Relaxed structures: Pb(001) on MoN(0001) (δ-MoN structure)

The metal film is strained to fit the substrate, and the learned potential PET-MAD placed it. DFT then relaxed the substrate's upper half and the film's two nearest planes, with the rest of the film rigid.

The interface (80 Mo, 80 N and 48 Pb atoms), relaxed in r2SCAN+rVV10:
208
Lattice="0 9.9133 0 -14.3086 4.9566 0 0 0 31.5303" pbc="T T F"
N -1.439 0.833 5.5
N -8.594 3.297 5.509
N -2.871 3.297 5.509
N -12.876 5.792 5.507
N -10.024 5.79 5.5
N -7.153 5.792 5.507
N -4.301 5.79 5.5
N -1.429 5.792 5.507
N -11.456 8.253 5.509
N -5.732 8.253 5.509
N -0.009 8.253 5.509
N -12.886 10.746 5.5
N -10.014 10.748 5.507
N -7.163 10.746 5.5
N -4.291 10.748 5.507
Mo -4.25 2.451 6.612
Mo -1.475 2.454 6.607
Mo -11.45 5.002 6.609
Mo -5.726 5.002 6.609
Mo -0.003 5.002 6.609
Mo -12.835 7.408 6.612
Mo -10.06 7.411 6.607
Mo -7.111 7.408 6.612
Mo -4.337 7.411 6.607
Mo -1.388 7.408 6.612
Mo -8.588 9.958 6.609
Mo -2.865 9.958 6.609
Mo -12.922 12.368 6.607
Mo -9.973 12.365 6.612
Mo -7.199 12.368 6.607
Mo -0.001 0 6.669
Mo -8.586 4.957 6.669
Mo -2.863 4.957 6.669
Mo -11.448 9.913 6.669
Mo -5.725 9.913 6.669
N -5.72 3.298 7.914
N -14.305 8.255 7.914
N -8.582 8.255 7.914
N -2.858 8.255 7.914
N -11.444 13.211 7.914
N -1.452 0.84 8.061
N -8.584 3.303 8.106
N -2.861 3.303 8.106
N -12.868 5.777 8.093
N -10.038 5.797 8.061
N -7.145 5.777 8.093
N -4.314 5.797 8.061
N -1.422 5.777 8.093
N -11.446 8.26 8.106
N -5.722 8.26 8.106
N 0.001 8.26 8.106
N -10.007 10.734 8.093
N -4.283 10.734 8.093
N -12.899 10.754 8.061
N -7.176 10.754 8.061
Mo -4.403 2.517 9.449
Mo -12.988 7.473 9.449
Mo -7.264 7.473 9.449
Mo -1.541 7.473 9.449
Mo -10.126 12.43 9.449
Mo -0.07 0.058 9.484
Mo -7.034 2.506 9.453
Mo -1.311 2.506 9.453
Mo -11.399 4.83 9.457
Mo -5.675 4.83 9.457
Mo -8.655 5.015 9.484
Mo -2.931 5.015 9.484
Mo -9.896 7.462 9.453
Mo -4.173 7.462 9.453
Mo -14.26 9.787 9.457
Mo -8.537 9.787 9.457
Mo -2.813 9.787 9.457
Mo -11.517 9.971 9.484
Mo -5.793 9.971 9.484
Mo -12.758 12.419 9.453
N -2.862 1.652 10.747
N -11.447 6.609 10.747
N -5.723 6.609 10.747
N 0 6.609 10.747
N -8.585 11.566 10.747
N 0 1.651 10.925
N -10.015 4.131 10.925
N -7.155 4.131 10.925
N -4.292 4.131 10.925
N -1.432 4.131 10.925
N -8.585 6.608 10.925
N -2.862 6.608 10.925
N -12.877 9.088 10.925
N -10.017 9.088 10.925
N -7.154 9.088 10.925
N -4.293 9.088 10.925
N -1.43 9.087 10.925
N -11.447 11.565 10.925
N -5.723 11.565 10.925
N -12.879 14.044 10.925
Mo -4.233 2.432 12.269
Mo -1.511 2.417 12.262
Mo -8.567 4.915 12.278
Mo -2.837 4.916 12.29
Mo -11.457 5.082 12.277
Mo -5.738 5.075 12.277
Mo -0.023 5.078 12.278
Mo -12.816 7.391 12.261
Mo -10.1 7.382 12.278
Mo -7.093 7.396 12.272
Mo -4.373 7.38 12.283
Mo -1.373 7.394 12.288
Mo -11.417 9.883 12.284
Mo -5.697 9.883 12.265
Mo -8.614 10.034 12.287
Mo -2.877 10.033 12.282
Mo -12.956 12.332 12.263
Mo -9.96 12.343 12.268
Mo -7.236 12.33 12.261
Mo -14.288 14.83 12.276
N -1.412 0.832 13.705
N -5.726 3.311 13.675
N -0.004 3.316 13.663
N -10 5.8 13.706
N -4.271 5.793 13.713
N -8.599 8.279 13.694
N -2.857 8.272 13.708
N -12.851 10.742 13.703
N -7.14 10.746 13.697
N -11.439 13.233 13.674
N -12.882 5.798 13.755
N -7.169 5.79 13.75
N -1.443 5.806 13.776
N -10.024 10.756 13.777
N -4.291 10.75 13.754
Mo -7.128 2.468 15.035
Mo -4.272 2.518 15.011
Mo -1.43 2.487 15.024
Mo -5.713 4.954 15.05
Mo -12.861 7.487 14.998
Mo -7.144 7.468 14.994
Mo -14.27 9.925 15.043
Mo -5.727 9.925 15.031
Mo -12.864 12.387 15.016
Mo -9.983 12.446 15.017
Mo -14.295 5.001 15.065
Mo -11.424 4.956 15.055
Mo -8.593 5.003 15.069
Mo -2.873 5.001 15.088
Mo -10.022 7.431 15.065
Mo -4.29 7.42 15.063
Mo -1.411 7.481 15.059
Mo -8.538 9.942 15.086
Mo -2.821 9.938 15.08
Mo -11.461 9.963 15.104
N -2.85 3.321 16.143
N -5.732 8.26 16.107
N -8.558 3.324 16.15
N -11.456 8.275 16.151
N -14.258 13.249 16.154
N -1.43 0.846 16.268
N -10.028 5.793 16.263
N -4.319 5.784 16.266
N -12.908 10.76 16.266
N -7.096 10.768 16.26
Pb -6.923 4.184 17.711
Pb -14.173 6.948 17.656
Pb -4.939 11.165 17.677
Pb -12.387 13.886 17.706
Pb -7.853 8.619 17.833
Pb -9.862 11.334 17.76
Pb -0.532 6.047 17.859
Pb -2.516 8.803 17.865
Pb -2.649 3.665 18.542
Pb -4.585 6.431 18.519
Pb -11.579 8.773 18.541
Pb -9.689 6.061 18.569
Pb -7.476 11.403 20.119
Pb -0.202 8.872 20.312
Pb -5.032 9.15 20.546
Pb -12.129 11.478 20.551
Pb -2.448 1.337 20.79
Pb -0.043 3.931 20.809
Pb -7.143 6.445 20.808
Pb -5.027 3.74 20.888
Pb -9.669 3.785 20.892
Pb -12.154 6.241 20.901
Pb -2.415 6.358 21.014
Pb -9.498 8.891 21.036
Pb -0.083 1.281 23.425
Pb -7.237 3.759 23.425
Pb -2.468 3.759 23.425
Pb -9.622 6.237 23.425
Pb -4.853 6.237 23.425
Pb -0.083 6.237 23.425
Pb -12.007 8.716 23.425
Pb -7.237 8.716 23.425
Pb -2.468 8.716 23.425
Pb -9.622 11.194 23.425
Pb -4.853 11.194 23.425
Pb -12.007 13.672 23.425
Pb -2.468 1.281 25.902
Pb -9.622 3.759 25.902
Pb -4.853 3.759 25.902
Pb -0.083 3.759 25.902
Pb -12.007 6.237 25.902
Pb -7.237 6.237 25.902
Pb -2.468 6.237 25.902
Pb -9.622 8.716 25.902
Pb -4.853 8.716 25.902
Pb -0.083 8.716 25.902
Pb -12.007 11.194 25.902
Pb -7.237 11.194 25.902

The substrate's slab alone (80 Mo and 80 N atoms), relaxed in r2SCAN+rVV10:
160
Lattice="0 9.9133 0 -14.3086 4.9566 0 0 0 31.5303" pbc="T T F"
N -1.439 0.833 5.5
N -8.594 3.297 5.509
N -2.871 3.297 5.509
N -12.876 5.792 5.507
N -10.024 5.79 5.5
N -7.153 5.792 5.507
N -4.301 5.79 5.5
N -1.429 5.792 5.507
N -11.456 8.253 5.509
N -5.732 8.253 5.509
N -0.009 8.253 5.509
N -12.886 10.746 5.5
N -10.014 10.748 5.507
N -7.163 10.746 5.5
N -4.291 10.748 5.507
Mo -4.25 2.451 6.612
Mo -1.475 2.454 6.607
Mo -11.45 5.002 6.609
Mo -5.726 5.002 6.609
Mo -0.003 5.002 6.609
Mo -12.835 7.408 6.612
Mo -10.06 7.411 6.607
Mo -7.111 7.408 6.612
Mo -4.337 7.411 6.607
Mo -1.388 7.408 6.612
Mo -8.588 9.958 6.609
Mo -2.865 9.958 6.609
Mo -12.922 12.368 6.607
Mo -9.973 12.365 6.612
Mo -7.199 12.368 6.607
Mo -0.001 0 6.669
Mo -8.586 4.957 6.669
Mo -2.863 4.957 6.669
Mo -11.448 9.913 6.669
Mo -5.725 9.913 6.669
N -5.72 3.298 7.914
N -14.305 8.255 7.914
N -8.582 8.255 7.914
N -2.858 8.255 7.914
N -11.444 13.211 7.914
N -1.452 0.84 8.061
N -8.584 3.303 8.106
N -2.861 3.303 8.106
N -12.868 5.777 8.093
N -10.038 5.797 8.061
N -7.145 5.777 8.093
N -4.314 5.797 8.061
N -1.422 5.777 8.093
N -11.446 8.26 8.106
N -5.722 8.26 8.106
N 0.001 8.26 8.106
N -10.007 10.734 8.093
N -4.283 10.734 8.093
N -12.899 10.754 8.061
N -7.176 10.754 8.061
Mo -4.403 2.517 9.449
Mo -12.988 7.473 9.449
Mo -7.264 7.473 9.449
Mo -1.541 7.473 9.449
Mo -10.126 12.43 9.449
Mo -0.07 0.058 9.484
Mo -7.034 2.506 9.453
Mo -1.311 2.506 9.453
Mo -11.399 4.83 9.457
Mo -5.675 4.83 9.457
Mo -8.655 5.015 9.484
Mo -2.931 5.015 9.484
Mo -9.896 7.462 9.453
Mo -4.173 7.462 9.453
Mo -14.26 9.787 9.457
Mo -8.537 9.787 9.457
Mo -2.813 9.787 9.457
Mo -11.517 9.971 9.484
Mo -5.793 9.971 9.484
Mo -12.758 12.419 9.453
N -2.862 1.652 10.747
N -11.447 6.609 10.747
N -5.723 6.609 10.747
N 0 6.609 10.747
N -8.585 11.566 10.747
N 0 1.651 10.925
N -10.015 4.131 10.925
N -7.155 4.131 10.925
N -4.292 4.131 10.925
N -1.432 4.131 10.925
N -8.585 6.608 10.925
N -2.862 6.608 10.925
N -12.877 9.088 10.925
N -10.017 9.088 10.925
N -7.154 9.088 10.925
N -4.293 9.088 10.925
N -1.43 9.087 10.925
N -11.447 11.565 10.925
N -5.723 11.565 10.925
N -12.879 14.044 10.925
Mo -4.244 2.418 12.268
Mo -1.497 2.41 12.273
Mo -8.558 4.944 12.286
Mo -2.834 4.944 12.286
Mo -11.465 5.091 12.288
Mo -5.742 5.091 12.288
Mo -0.018 5.091 12.288
Mo -12.829 7.374 12.268
Mo -10.082 7.367 12.273
Mo -7.106 7.374 12.268
Mo -4.358 7.367 12.273
Mo -1.383 7.374 12.268
Mo -11.42 9.9 12.286
Mo -5.696 9.9 12.286
Mo -8.604 10.048 12.288
Mo -2.88 10.048 12.288
Mo -12.944 12.323 12.273
Mo -9.968 12.331 12.268
Mo -7.22 12.323 12.273
Mo -14.281 14.857 12.286
N -1.416 0.839 13.704
N -5.732 3.325 13.672
N -0.009 3.325 13.672
N -10.001 5.795 13.704
N -4.278 5.795 13.704
N -8.594 8.281 13.672
N -2.87 8.281 13.672
N -12.863 10.752 13.704
N -7.14 10.752 13.704
N -11.456 13.238 13.672
N -12.883 5.796 13.761
N -7.16 5.796 13.761
N -1.436 5.796 13.761
N -10.021 10.753 13.761
N -4.298 10.753 13.761
Mo -4.27 2.534 14.991
Mo -12.855 7.49 14.991
Mo -7.132 7.49 14.991
Mo -1.408 7.49 14.991
Mo -9.993 12.447 14.991
Mo -0.019 0.053 15.109
Mo -1.427 2.472 15.075
Mo -11.409 4.976 15.077
Mo -8.605 5.009 15.109
Mo -5.686 4.976 15.077
Mo -2.881 5.009 15.109
Mo -10.012 7.429 15.075
Mo -4.289 7.429 15.075
Mo -14.271 9.933 15.077
Mo -8.547 9.933 15.077
Mo -2.824 9.933 15.077
Mo -11.466 9.966 15.109
Mo -5.743 9.966 15.109
Mo -12.874 12.386 15.075
Mo -7.151 12.386 15.075
N -8.592 3.319 16.066
N -2.868 3.319 16.066
N -11.454 8.276 16.066
N -5.73 8.276 16.066
N -0.007 8.276 16.066
N -1.425 0.859 16.213
N -10.01 5.816 16.213
N -4.287 5.816 16.213
N -12.872 10.773 16.213
N -7.148 10.773 16.213

The strained film alone (48 Pb atoms), relaxed in r2SCAN+rVV10:
48
Lattice="0 9.9133 0 -14.3086 4.9566 0 0 0 31.5303" pbc="T T F"
Pb -0.04 0.664 18.225
Pb -7.194 3.142 18.225
Pb -2.424 3.142 18.225
Pb -9.579 5.621 18.225
Pb -4.809 5.621 18.225
Pb -0.04 5.621 18.225
Pb -11.964 8.099 18.225
Pb -7.194 8.099 18.225
Pb -2.424 8.099 18.225
Pb -9.579 10.577 18.225
Pb -4.809 10.577 18.225
Pb -11.963 13.055 18.225
Pb -4.809 3.142 20.594
Pb -0.04 3.142 20.594
Pb -11.964 5.621 20.594
Pb -7.194 5.621 20.594
Pb -2.425 5.621 20.594
Pb -9.579 8.099 20.594
Pb -4.809 8.099 20.594
Pb -0.04 8.099 20.594
Pb -11.964 10.577 20.594
Pb -7.194 10.577 20.594
Pb -2.425 10.577 20.594
Pb -9.579 13.056 20.594
Pb -0.039 0.666 23.417
Pb -7.194 3.145 23.417
Pb -2.424 3.145 23.417
Pb -9.578 5.623 23.417
Pb -4.809 5.623 23.417
Pb -0.039 5.623 23.417
Pb -11.963 8.101 23.417
Pb -7.194 8.101 23.417
Pb -2.424 8.101 23.417
Pb -9.578 10.58 23.417
Pb -4.809 10.58 23.417
Pb -11.963 13.058 23.417
Pb -4.809 3.145 25.894
Pb -0.039 3.145 25.894
Pb -11.963 5.623 25.894
Pb -7.194 5.623 25.894
Pb -2.424 5.623 25.894
Pb -9.578 8.101 25.894
Pb -4.809 8.101 25.894
Pb -0.039 8.101 25.894
Pb -11.963 10.58 25.894
Pb -7.193 10.58 25.894
Pb -2.424 10.58 25.894
Pb -9.578 13.058 25.894
